Relaxed structures: In0.1875Al0.125Ga0.6875As/In0.625Al0.375As0.4375P0.5625 on In0.625Al0.375As(001)

Each layer is strained to the substrate's lattice, and an alloy is one quasirandom cell.

Bulk In0.1875Al0.125Ga0.6875As, strained in its (001) plane (2 Al, 16 As, 11 Ga and 3 In atoms), relaxed in r2SCAN+rVV10:
32
Lattice="8.3835 0 0 0 8.3835 0 0 0 11.097" pbc="T T T"
In 4.194 0.002 0.693
In 8.382 0.002 0.697
Ga 4.194 4.192 0.679
Ga 8.381 4.191 0.686
As 2.083 4.192 2.054
As 6.3 4.193 2.057
As 2.097 0.001 2.247
As 6.286 0.001 2.249
Ga 2.08 2.147 3.493
Ga 6.304 2.148 3.494
Ga 2.079 6.237 3.491
Ga 6.303 6.238 3.493
As 4.191 2.201 4.802
As 4.191 6.184 4.801
As 0 2.109 4.884
As 8.382 6.275 4.882
Ga 0.002 4.194 6.236
Ga 4.19 4.194 6.23
In 4.19 8.383 6.248
Al 0.001 8.381 6.257
As 2.097 4.187 7.583
As 6.287 4.192 7.577
As 6.38 -0.001 7.709
As 2 8.381 7.715
Al 2.082 2.14 8.991
Ga 6.303 2.146 8.992
Ga 2.081 6.233 8.99
Ga 6.302 6.236 8.991
As 0.002 2.202 10.342
As 4.192 2.19 10.318
As 0 6.184 10.348
As 4.192 6.196 10.324

Bulk In0.625Al0.375As0.4375P0.5625, strained in its (001) plane (6 Al, 7 As, 10 In and 9 P atoms), relaxed in r2SCAN+rVV10:
32
Lattice="8.3835 0 0 0 8.3835 0 0 0 11.3469" pbc="T T T"
In 8.34 0.087 0.634
Al 4.244 0.043 0.692
In 4.239 4.145 0.704
In 8.333 4.1 0.654
As 2.192 0.027 2.055
P 6.194 0.029 2.064
As 2.077 4.173 2.181
P 6.303 4.171 2.183
In 6.254 2.069 3.609
In 6.292 6.321 3.575
In 2.127 2.056 3.692
In 2.083 6.333 3.662
P 8.358 1.986 5.045
P 8.353 6.395 5.104
P 4.216 2.098 5.155
As 4.215 6.279 5.218
Al 8.328 0.033 6.386
Al 4.244 0.083 6.439
In 8.375 4.157 6.425
Al 4.202 4.099 6.479
As 2.081 0.114 7.686
P 6.3 0.121 7.695
P 2.195 4.075 7.796
P 6.189 4.077 7.8
Al 6.308 2.072 9.112
In 2.139 6.28 9.122
In 6.251 6.319 9.069
Al 2.077 2.106 9.16
P 8.366 2.103 10.389
As 4.212 1.991 10.504
As 8.367 6.275 10.57
As 4.217 6.387 10.691

A superlattice of the two layers (9 Al, 34 As, 17 Ga, 22 In and 14 P atoms), relaxed in r2SCAN:
96
Lattice="8.3835 0 0 0 8.3835 0 0 0 33.6763" pbc="T T T"
Ga 8.366 4.201 0.71
In 4.197 0.034 0.826
Ga 4.2 4.161 0.815
In 8.368 8.376 0.784
As 2.056 4.192 2.119
As 6.319 4.192 2.142
As 2.079 0.001 2.331
As 6.295 0.001 2.353
Ga 2.056 2.151 3.56
Ga 6.319 2.151 3.574
Ga 2.068 6.232 3.558
Ga 6.308 6.233 3.571
As 4.185 2.202 4.85
As 4.186 6.184 4.857
As 0 2.108 4.964
As 8.382 6.276 4.951
In 4.187 0.003 6.297
Ga 0.003 4.197 6.292
Ga 4.186 4.193 6.273
Al 0.002 8.379 6.316
As 2.097 4.187 7.62
As 6.286 4.192 7.612
As 1.998 8.381 7.762
As 6.382 8.382 7.754
Al 2.079 2.145 9.02
Ga 6.309 2.153 9.021
Ga 2.078 6.227 9.02
Ga 6.307 6.23 9.023
As 4.19 2.195 10.321
As 4.191 6.192 10.331
As 0.007 2.222 10.374
As 0.004 6.166 10.384
In 0.007 0.005 11.782
In 4.191 0.004 11.769
Ga 4.193 4.191 11.773
Ga 0.006 4.19 11.852
As 2.13 4.19 13.196
As 6.261 4.191 13.174
As 2.105 0.003 13.319
As 6.286 0.002 13.299
Ga 2.13 2.115 14.603
Ga 6.266 2.117 14.572
Ga 2.126 6.27 14.594
Ga 6.271 6.267 14.564
As 8.375 2.124 15.869
As 8.376 6.259 15.866
As 4.213 2.03 15.975
As 4.214 6.356 15.955
In 8.344 4.192 17.449
Al 4.249 8.374 17.387
In 8.338 8.382 17.387
In 4.23 4.203 17.456
As 2.207 8.37 18.77
P 6.179 8.374 18.786
As 2.09 4.205 18.947
P 6.291 4.201 18.93
In 6.251 2.062 20.3
In 6.275 6.323 20.336
In 2.13 2.041 20.382
In 2.098 6.345 20.429
P 8.359 1.98 21.734
P 4.215 2.095 21.85
P 8.352 6.394 21.832
As 4.217 6.278 21.975
Al 8.326 0.037 23.085
Al 4.245 0.092 23.144
In 8.375 4.146 23.128
Al 4.201 4.084 23.191
As 2.08 0.119 24.371
P 6.3 0.125 24.38
P 2.195 4.072 24.501
P 6.189 4.073 24.502
Al 2.076 2.096 25.843
Al 6.307 2.061 25.793
In 2.144 6.292 25.806
In 6.247 6.33 25.752
P 8.364 2.082 27.05
As 4.212 1.964 27.173
As 8.366 6.293 27.242
As 4.218 6.409 27.379
In 8.325 4.09 28.618
In 8.343 0.094 28.671
In 4.245 4.133 28.666
Al 4.245 0.054 28.754
P 6.208 0.049 30.121
As 2.178 0.051 30.117
As 2.076 4.153 30.102
P 6.302 4.153 30.132
In 6.312 6.276 31.533
In 6.268 2.119 31.642
In 2.057 6.273 31.601
In 2.106 2.126 31.712
P 4.206 2.199 33.15
P 8.361 2.177 33.108
As 4.204 6.194 33.095
P 8.358 6.211 33.065
